Relaxed structures from a DFT study of RuO(PhEt) adsorbed on Ru(10-15)

They can include metastable forms and reference structures, such as a clean host or a free molecule. Learned potentials proposed many of the starting structures, and made any amorphous part.

A slab (C8H10ORu101), relaxed in rev-vdW-DF2 with the first 50 atoms held:
120
Lattice="14.2115 0 0 -6.4626 11.9131 0 0 0 25" pbc="T T F"
Ru 7.378 0.919 6
Ru 6.086 3.301 6
Ru 4.793 5.684 6
Ru 3.501 8.067 6
Ru 2.208 10.449 6
Ru 0.273 0.148 6.134
Ru -1.02 2.53 6.134
Ru -2.312 4.913 6.134
Ru -3.605 7.296 6.134
Ru -4.897 9.678 6.134
Ru 4.793 1.058 6.803
Ru 3.501 3.441 6.803
Ru 2.208 5.824 6.803
Ru 0.916 8.206 6.803
Ru -0.377 10.589 6.803
Ru 11.899 0.287 6.937
Ru 10.607 2.67 6.937
Ru 9.314 5.053 6.937
Ru 8.022 7.435 6.937
Ru 6.729 9.818 6.937
Ru 2.208 1.198 7.607
Ru 0.916 3.581 7.607
Ru -0.377 5.963 7.607
Ru -1.669 8.346 7.607
Ru -2.962 10.729 7.607
Ru 9.314 0.427 7.741
Ru 8.022 2.81 7.741
Ru 6.729 5.192 7.741
Ru 5.437 7.575 7.741
Ru 4.144 9.957 7.741
Ru -0.377 1.338 8.411
Ru -1.669 3.72 8.411
Ru -2.962 6.103 8.411
Ru -4.254 8.485 8.411
Ru -5.547 10.868 8.411
Ru 6.729 0.567 8.544
Ru 5.437 2.949 8.544
Ru 4.144 5.332 8.544
Ru 2.852 7.714 8.544
Ru 1.559 10.097 8.544
Ru 11.25 1.477 9.214
Ru 9.957 3.86 9.214
Ru 8.665 6.242 9.214
Ru 7.372 8.625 9.214
Ru 6.08 11.008 9.214
Ru 4.144 0.706 9.348
Ru 2.852 3.089 9.348
Ru 1.559 5.471 9.348
Ru 0.267 7.854 9.348
Ru -1.026 10.237 9.348
Ru 8.677 1.625 10.018
Ru 7.381 4.005 10.013
Ru 6.088 6.386 10.011
Ru 4.796 8.767 10.018
Ru 3.499 11.152 10.024
Ru 1.568 0.852 10.121
Ru 0.277 3.229 10.116
Ru -1.02 5.604 10.108
Ru -2.312 7.996 10.128
Ru -3.62 10.389 10.088
Ru 6.085 1.763 10.792
Ru 4.786 4.141 10.8
Ru 3.496 6.527 10.797
Ru 2.191 8.894 10.823
Ru 0.894 11.289 10.821
Ru 13.176 0.97 10.946
Ru 11.882 3.356 10.931
Ru 10.594 5.749 10.934
Ru 9.3 8.134 10.932
Ru 8.014 10.501 10.954
Ru 3.477 1.893 11.649
Ru 0.89 6.649 11.646
Ru -0.359 9.042 11.566
Ru -1.695 11.426 11.632
Ru 9.292 3.502 11.745
Ru 2.179 4.27 11.652
Ru 8.003 5.892 11.735
Ru 6.714 8.263 11.722
Ru 5.406 10.641 11.733
Ru 10.573 1.105 11.753
Ru 0.869 2.016 12.335
Ru -0.418 4.392 12.332
Ru -2.985 9.233 12.338
Ru -4.285 11.583 12.324
Ru -1.678 6.71 12.39
Ru 7.976 1.238 12.482
Ru 6.676 3.629 12.478
Ru 5.382 6.009 12.477
Ru 4.081 8.395 12.491
Ru 2.835 10.79 12.47
Ru 12.58 2.207 13.089
Ru 11.306 4.552 13.079
Ru 9.996 6.934 13.145
Ru 8.825 9.377 13.146
Ru 7.414 11.746 13.118
Ru 5.487 1.433 13.225
Ru 4.188 3.817 13.234
Ru 2.899 6.205 13.231
Ru 1.575 8.498 13.321
Ru 0.218 11.011 13.313
Ru -1.344 8.64 14.045
O 0.363 9.484 14.58
H 6.373 10.71 14.569
C 9.037 7.473 15.161
C 8.736 8.898 15.24
C -4.341 9.786 15.154
H 8.203 6.776 15.281
C 10.371 6.977 15.329
H -4.498 10.843 15.387
C -2.984 9.299 15.465
H 10.494 5.938 15.65
C -2.752 7.902 15.621
H 6.645 8.585 15.587
C 6.916 10.725 15.56
H 7.712 11.494 15.587
C 7.42 9.316 15.876
H -2.355 10.013 16.01
H -1.958 7.543 16.287
H 6.142 11.054 16.269
H 7.541 9.222 16.973

A slab (C8H10ORu101), relaxed in rev-vdW-DF2 with the first 50 atoms held:
120
Lattice="14.2115 0 0 -6.4626 11.9131 0 0 0 25" pbc="T T F"
Ru 7.378 0.919 6
Ru 6.086 3.301 6
Ru 4.793 5.684 6
Ru 3.501 8.067 6
Ru 2.208 10.449 6
Ru 0.273 0.148 6.134
Ru -1.02 2.53 6.134
Ru -2.312 4.913 6.134
Ru -3.605 7.296 6.134
Ru -4.897 9.678 6.134
Ru 4.793 1.058 6.803
Ru 3.501 3.441 6.803
Ru 2.208 5.824 6.803
Ru 0.916 8.206 6.803
Ru -0.377 10.589 6.803
Ru 11.899 0.287 6.937
Ru 10.607 2.67 6.937
Ru 9.314 5.053 6.937
Ru 8.022 7.435 6.937
Ru 6.729 9.818 6.937
Ru 2.208 1.198 7.607
Ru 0.916 3.581 7.607
Ru -0.377 5.963 7.607
Ru -1.669 8.346 7.607
Ru -2.962 10.729 7.607
Ru 9.314 0.427 7.741
Ru 8.022 2.81 7.741
Ru 6.729 5.192 7.741
Ru 5.437 7.575 7.741
Ru 4.144 9.957 7.741
Ru -0.377 1.338 8.411
Ru -1.669 3.72 8.411
Ru -2.962 6.103 8.411
Ru -4.254 8.485 8.411
Ru -5.547 10.868 8.411
Ru 6.729 0.567 8.544
Ru 5.437 2.949 8.544
Ru 4.144 5.332 8.544
Ru 2.852 7.714 8.544
Ru 1.559 10.097 8.544
Ru 11.25 1.477 9.214
Ru 9.957 3.86 9.214
Ru 8.665 6.242 9.214
Ru 7.372 8.625 9.214
Ru 6.08 11.008 9.214
Ru 4.144 0.706 9.348
Ru 2.852 3.089 9.348
Ru 1.559 5.471 9.348
Ru 0.267 7.854 9.348
Ru -1.026 10.237 9.348
Ru 8.677 1.625 10.019
Ru 7.381 4.005 10.012
Ru 6.088 6.388 10.012
Ru 4.795 8.768 10.017
Ru 3.499 11.151 10.023
Ru 1.566 0.851 10.118
Ru 0.278 3.231 10.114
Ru -1.019 5.604 10.106
Ru -2.313 7.996 10.126
Ru -3.62 10.389 10.091
Ru 6.085 1.763 10.792
Ru 4.786 4.142 10.8
Ru 3.496 6.527 10.797
Ru 2.188 8.894 10.825
Ru 0.893 11.289 10.822
Ru 13.172 0.977 10.941
Ru 11.883 3.355 10.935
Ru 10.594 5.748 10.932
Ru 9.301 8.139 10.934
Ru 8.012 10.496 10.954
Ru 3.476 1.889 11.648
Ru 0.892 6.649 11.644
Ru -0.36 9.044 11.564
Ru -1.697 11.425 11.635
Ru 9.292 3.503 11.744
Ru 2.18 4.269 11.653
Ru 7.999 5.89 11.735
Ru 6.712 8.263 11.724
Ru 5.406 10.641 11.741
Ru 10.574 1.103 11.755
Ru 0.877 2.025 12.327
Ru -0.416 4.394 12.33
Ru -4.285 11.578 12.322
Ru -1.667 6.708 12.382
Ru -3.003 9.249 12.352
Ru 7.974 1.238 12.482
Ru 6.675 3.63 12.477
Ru 5.382 6.006 12.477
Ru 4.08 8.396 12.49
Ru 2.834 10.79 12.47
Ru 12.587 2.204 13.087
Ru 11.309 4.555 13.078
Ru 10.014 6.935 13.136
Ru 7.419 11.75 13.096
Ru 5.486 1.433 13.226
Ru 4.187 3.816 13.234
Ru 2.898 6.204 13.232
Ru 8.816 9.35 13.162
Ru 1.569 8.496 13.323
Ru 0.216 11.01 13.314
Ru -1.367 8.639 14.039
O 0.346 9.478 14.577
H 7.491 11.081 15.012
C 9.165 7.197 15.168
H -4.101 11.731 15.224
H 8.368 6.458 15.285
C -3.682 6.789 15.306
C 8.811 8.602 15.253
C -4.382 9.603 15.325
H 7.782 8.841 15.543
C -2.984 9.165 15.541
H 10.735 5.749 15.585
C -2.658 7.777 15.621
C -4.67 11.007 15.837
C -6.132 11.425 15.913
H 0.224 0.598 16.022
H -2.376 9.875 16.114
H -1.833 7.446 16.265
H 7.544 10.938 16.744
H -4.243 11.082 16.857

A slab (C8H10ORu101), relaxed in rev-vdW-DF2 with the first 50 atoms held:
120
Lattice="14.2115 0 0 -6.4626 11.9131 0 0 0 25" pbc="T T F"
Ru 7.378 0.919 6
Ru 6.086 3.301 6
Ru 4.793 5.684 6
Ru 3.501 8.067 6
Ru 2.208 10.449 6
Ru 0.273 0.148 6.134
Ru -1.02 2.53 6.134
Ru -2.312 4.913 6.134
Ru -3.605 7.296 6.134
Ru -4.897 9.678 6.134
Ru 4.793 1.058 6.803
Ru 3.501 3.441 6.803
Ru 2.208 5.824 6.803
Ru 0.916 8.206 6.803
Ru -0.377 10.589 6.803
Ru 11.899 0.287 6.937
Ru 10.607 2.67 6.937
Ru 9.314 5.053 6.937
Ru 8.022 7.435 6.937
Ru 6.729 9.818 6.937
Ru 2.208 1.198 7.607
Ru 0.916 3.581 7.607
Ru -0.377 5.963 7.607
Ru -1.669 8.346 7.607
Ru -2.962 10.729 7.607
Ru 9.314 0.427 7.741
Ru 8.022 2.81 7.741
Ru 6.729 5.192 7.741
Ru 5.437 7.575 7.741
Ru 4.144 9.957 7.741
Ru -0.377 1.338 8.411
Ru -1.669 3.72 8.411
Ru -2.962 6.103 8.411
Ru -4.254 8.485 8.411
Ru -5.547 10.868 8.411
Ru 6.729 0.567 8.544
Ru 5.437 2.949 8.544
Ru 4.144 5.332 8.544
Ru 2.852 7.714 8.544
Ru 1.559 10.097 8.544
Ru 11.25 1.477 9.214
Ru 9.957 3.86 9.214
Ru 8.665 6.242 9.214
Ru 7.372 8.625 9.214
Ru 6.08 11.008 9.214
Ru 4.144 0.706 9.348
Ru 2.852 3.089 9.348
Ru 1.559 5.471 9.348
Ru 0.267 7.854 9.348
Ru -1.026 10.237 9.348
Ru 8.672 1.621 10.01
Ru 7.387 4.005 10.018
Ru 6.086 6.386 10.024
Ru 4.797 8.77 10.019
Ru 3.502 11.151 10.009
Ru 1.566 0.831 10.092
Ru 0.273 3.23 10.13
Ru -1.028 5.618 10.109
Ru -2.309 8.001 10.113
Ru -3.6 10.379 10.118
Ru 6.087 1.761 10.793
Ru 4.777 4.127 10.822
Ru 3.477 6.521 10.824
Ru 2.204 8.906 10.797
Ru 0.908 11.288 10.8
Ru 13.185 0.976 10.932
Ru 11.885 3.361 10.939
Ru 10.584 5.748 10.937
Ru 9.289 8.125 10.939
Ru 7.997 10.518 10.948
Ru 3.479 1.882 11.636
Ru 2.217 4.301 11.562
Ru 0.889 6.656 11.645
Ru -1.692 11.415 11.649
Ru 10.592 1.111 11.725
Ru 9.295 3.495 11.743
Ru 6.701 8.261 11.747
Ru -0.404 9.032 11.652
Ru 5.414 10.656 11.725
Ru 7.984 5.878 11.755
Ru -1.718 6.791 12.332
Ru -3.008 9.169 12.33
Ru -4.263 11.537 12.323
Ru 0.941 1.976 12.357
Ru -0.465 4.482 12.391
Ru 7.97 1.241 12.475
Ru 6.676 3.629 12.483
Ru 5.419 6.023 12.471
Ru 4.093 8.38 12.488
Ru 2.797 10.771 12.477
Ru 12.558 2.223 13.139
Ru 11.278 4.615 13.083
Ru 9.994 6.98 13.088
Ru 8.725 9.344 13.089
Ru 5.484 1.435 13.226
Ru 1.611 8.577 13.232
Ru 0.312 10.96 13.234
Ru 7.473 11.815 13.159
Ru 4.182 3.711 13.315
Ru 2.808 6.217 13.321
Ru 1.331 3.701 14.031
O 2.972 4.663 14.577
H 10.49 0.226 14.984
C 13.221 0.379 15.209
C 0.412 0.67 15.238
C 12.239 1.453 15.194
H 10.146 1.942 15.194
C -1.493 2.806 15.292
C 10.803 1.128 15.541
C 0.865 2.04 15.517
H 6.406 11.294 15.496
H -5.362 11.789 15.535
C -0.096 3.091 15.61
H 11.986 3.576 15.572
H 1.8 2.117 16.082
H 0.093 3.951 16.265
C 10.618 0.907 17.048
H 9.57 0.663 17.273
H 11.244 0.078 17.41
H 10.889 1.809 17.617
